Relaxed surfaces of Sc3ZrN3 (C2/m)

Miller indices refer to the conventional cell with roughly a = 10.6 Å, b = 3.2 Å, c = 11.1 Å, beta = 100.0°. A slab's termination, or an adsorbate's site, needn't be the most stable one. Unless it was free, the lattice is the bulk crystal's, which may come from another functional.

A (31-2) slab (30 N, 30 Sc and 10 Zr atoms), relaxed in r2SCAN:
70
Lattice="7.2022 0 0 1.3413 11.4201 0 0 0 24.3106" pbc="T T F"
Sc 1.292 4.366 7.527
Zr 5.504 10.067 7.534
N 3.474 10.718 7.524
N 5.007 0.695 7.577
N 0.647 2.178 7.627
N 6.438 4.997 7.643
N 2.074 6.407 7.624
N 4.955 7.887 7.629
Sc 7.193 0.054 7.693
Sc 2.795 1.4 7.699
Zr 5.808 2.808 7.701
Sc 4.228 5.806 7.687
Sc 7.088 7.086 7.716
Sc 2.869 8.503 7.687
N 5.742 2.855 9.845
Sc 6.332 5.036 9.827
Zr 3.469 10.706 9.829
N 7.155 -0.001 9.854
Sc 5.003 0.738 9.875
N 2.84 1.418 9.862
Sc 0.691 2.105 9.915
Zr 3.616 3.526 9.915
N 4.251 5.726 9.859
Sc 2.079 6.47 9.876
N 7.116 7.13 9.853
Sc 4.953 7.829 9.919
N 2.79 8.555 9.865
Sc 7.928 9.232 9.947
Zr 7.123 0.02 12.049
Sc 4.178 5.74 12.048
N 5.03 0.691 12.144
Sc 2.868 1.466 12.147
Sc 7.123 7.189 12.145
N 0.687 2.135 12.155
Sc 5.708 2.804 12.164
N 3.546 3.578 12.166
N 2.095 6.418 12.156
N 4.959 7.845 12.155
Sc 2.794 8.501 12.166
N 7.822 9.272 12.155
Zr 1.453 4.25 12.261
Sc 5.74 9.95 12.263
Zr 4.96 0.744 14.395
Sc 0.683 2.164 14.396
N 5.736 2.852 14.449
Sc 3.573 3.532 14.435
Sc 1.989 6.457 14.364
N 7.127 7.135 14.446
Sc 4.965 7.861 14.392
Sc 7.838 9.22 14.435
N 2.834 1.415 14.465
N 1.421 4.271 14.457
Zr 6.448 4.984 14.482
N 2.801 8.56 14.458
N 5.666 9.964 14.452
Sc 3.586 10.654 14.484
Zr 2.768 1.462 16.609
Sc 5.781 2.87 16.611
Sc 1.383 4.216 16.618
Sc 7.049 7.187 16.623
Sc 2.83 8.604 16.595
Sc 5.689 9.884 16.623
N 0.726 2.092 16.684
N 3.569 3.574 16.733
N 4.963 7.803 16.682
N 7.843 9.283 16.687
N 3.48 10.693 16.668
N 6.444 4.972 16.786
Zr 4.414 5.623 16.776
Sc 1.423 11.324 16.783

A (102) slab (30 N, 30 Sc and 10 Zr atoms), relaxed in r2SCAN:
70
Lattice="3.2292 0 0 0 25.7882 0 0 0 24.1101" pbc="T T F"
N 1.615 8.045 7.526
N 1.615 14.509 7.535
Sc 0 19.568 7.549
N 1.615 21 7.526
Sc 0 22.65 7.51
N 1.615 1.603 7.614
Sc 0 3.02 7.61
Zr 0 6.622 7.607
Sc 0 9.75 7.571
N 1.615 11.257 7.583
Sc 0 12.821 7.647
Zr 0 15.937 7.619
N 1.615 24.154 7.628
Sc 0 25.743 7.681
N 0 6.493 9.749
N 0 16.115 9.718
N 0 19.37 9.719
Sc 1.615 1.624 9.808
N 0 3.218 9.759
Sc 1.615 4.81 9.801
Sc 1.615 7.977 9.845
N 0 12.876 9.817
Sc 1.615 14.494 9.812
Sc 1.615 17.752 9.796
Zr 1.615 20.902 9.829
N 0 25.767 9.83
Zr 1.615 11.368 9.857
Sc 1.615 24.288 9.85
Sc 0 3.372 12.01
N 1.615 4.839 12.002
Sc 0 6.483 11.961
Zr 0 16.241 11.986
N 1.615 17.751 12.017
Sc 0 19.367 11.957
N 1.615 8.064 12.055
Sc 0 9.645 12.149
N 1.615 11.289 12.108
Sc 0 12.756 12.1
N 1.615 20.958 12.055
N 1.615 24.165 12.094
Zr 0 25.674 12.124
Sc 0 22.548 12.153
Sc 1.615 1.634 14.298
N 0 3.252 14.293
Zr 1.615 4.759 14.253
Sc 1.615 8.15 14.265
Sc 1.615 11.317 14.309
Sc 1.615 14.504 14.302
N 0 16.148 14.28
Sc 1.615 17.628 14.26
Zr 1.615 21.014 14.281
Sc 1.615 24.163 14.314
N 0 0.012 14.392
N 0 9.634 14.361
N 0 12.909 14.351
N 0 22.545 14.391
Sc 0 16.173 16.429
Zr 0 0.191 16.491
Sc 0 3.306 16.464
N 1.615 4.87 16.527
Sc 0 6.377 16.539
Zr 0 9.506 16.503
Sc 0 13.108 16.501
N 1.615 14.525 16.496
N 1.615 17.762 16.482
N 1.615 1.618 16.575
N 1.615 8.082 16.584
Sc 0 19.266 16.6
N 1.615 20.916 16.584
Sc 0 22.347 16.562

A (001) slab (6 N, 6 Sc and 2 Zr atoms), relaxed in r2SCAN with the first 6 atoms held:
14
Lattice="3.2292 0 0 -1.6146 5.3301 0 0 0 24.4036" pbc="T T F"
Sc 0 3.874 10.128
N 1.615 2.413 10.864
Zr 0 1.044 11.472
Sc 1.615 3.249 12.971
N 0 1.904 13.572
Sc 1.615 0.428 14.313
Zr 1.615 4.319 7.56
N 0 3.001 8.139
Sc 1.615 1.497 8.806
N 1.615 5.324 9.408
N 1.615 4.307 15.008
Sc 0 2.822 15.604
N 1.615 1.315 16.259
Sc 0 0.088 16.855

A (203) slab (24 N, 24 Sc and 8 Zr atoms), relaxed in r2SCAN with the first 22 atoms held:
56
Lattice="3.2292 0 0 -1.6146 21.0787 0 0 0 25.6929" pbc="T T F"
N 0 7.393 10.774
Sc 1.615 8.971 10.978
N 0 10.603 11.103
Zr 1.615 12.089 11.291
Sc 1.615 15.539 11.625
N 0 17 11.806
Sc 1.615 18.647 11.935
N 0 20.214 12.152
Sc 0 0.702 12.369
N 1.615 2.348 12.499
Sc 0 3.81 12.679
Zr 0 7.26 13.013
N 1.615 8.746 13.201
Sc 0 10.377 13.326
N 1.615 11.955 13.53
Sc 0 13.533 13.735
N 1.615 15.165 13.86
Zr 0 16.651 14.048
Sc 0 20.1 14.381
N 0 0.483 14.562
Sc 1.615 2.13 14.692
N 0 3.697 14.909
Zr 1.615 19.3 7.608
N 0 20.73 7.702
Sc 0 1.322 7.904
N 1.615 2.83 8.041
Sc 0 4.372 8.276
N 1.615 6.06 8.369
Zr 0 7.46 8.629
Sc 0 10.991 8.915
N 1.615 12.421 9.039
Sc 0 14.07 9.162
N 1.615 15.536 9.466
Sc 0 17.135 9.546
N 1.615 18.859 9.682
Sc 0 20.343 9.966
Zr 1.615 2.681 10.302
N 0 4.183 10.437
Sc 1.615 5.78 10.631
Sc 1.615 5.279 15.078
N 0 6.909 15.26
Sc 1.615 8.385 15.399
Zr 1.615 11.829 15.744
N 0 13.344 16.025
Sc 1.615 14.994 16.152
N 0 16.643 16.227
Sc 1.615 18.105 16.496
Zr 0 0.137 16.708
N 0 19.78 16.671
Sc 0 3.641 17.092
N 1.615 5.043 17.257
Sc 0 6.694 17.391
N 1.615 8.263 17.604
Sc 0 9.761 17.825
N 1.615 11.391 17.991
Sc 0 12.799 18.14
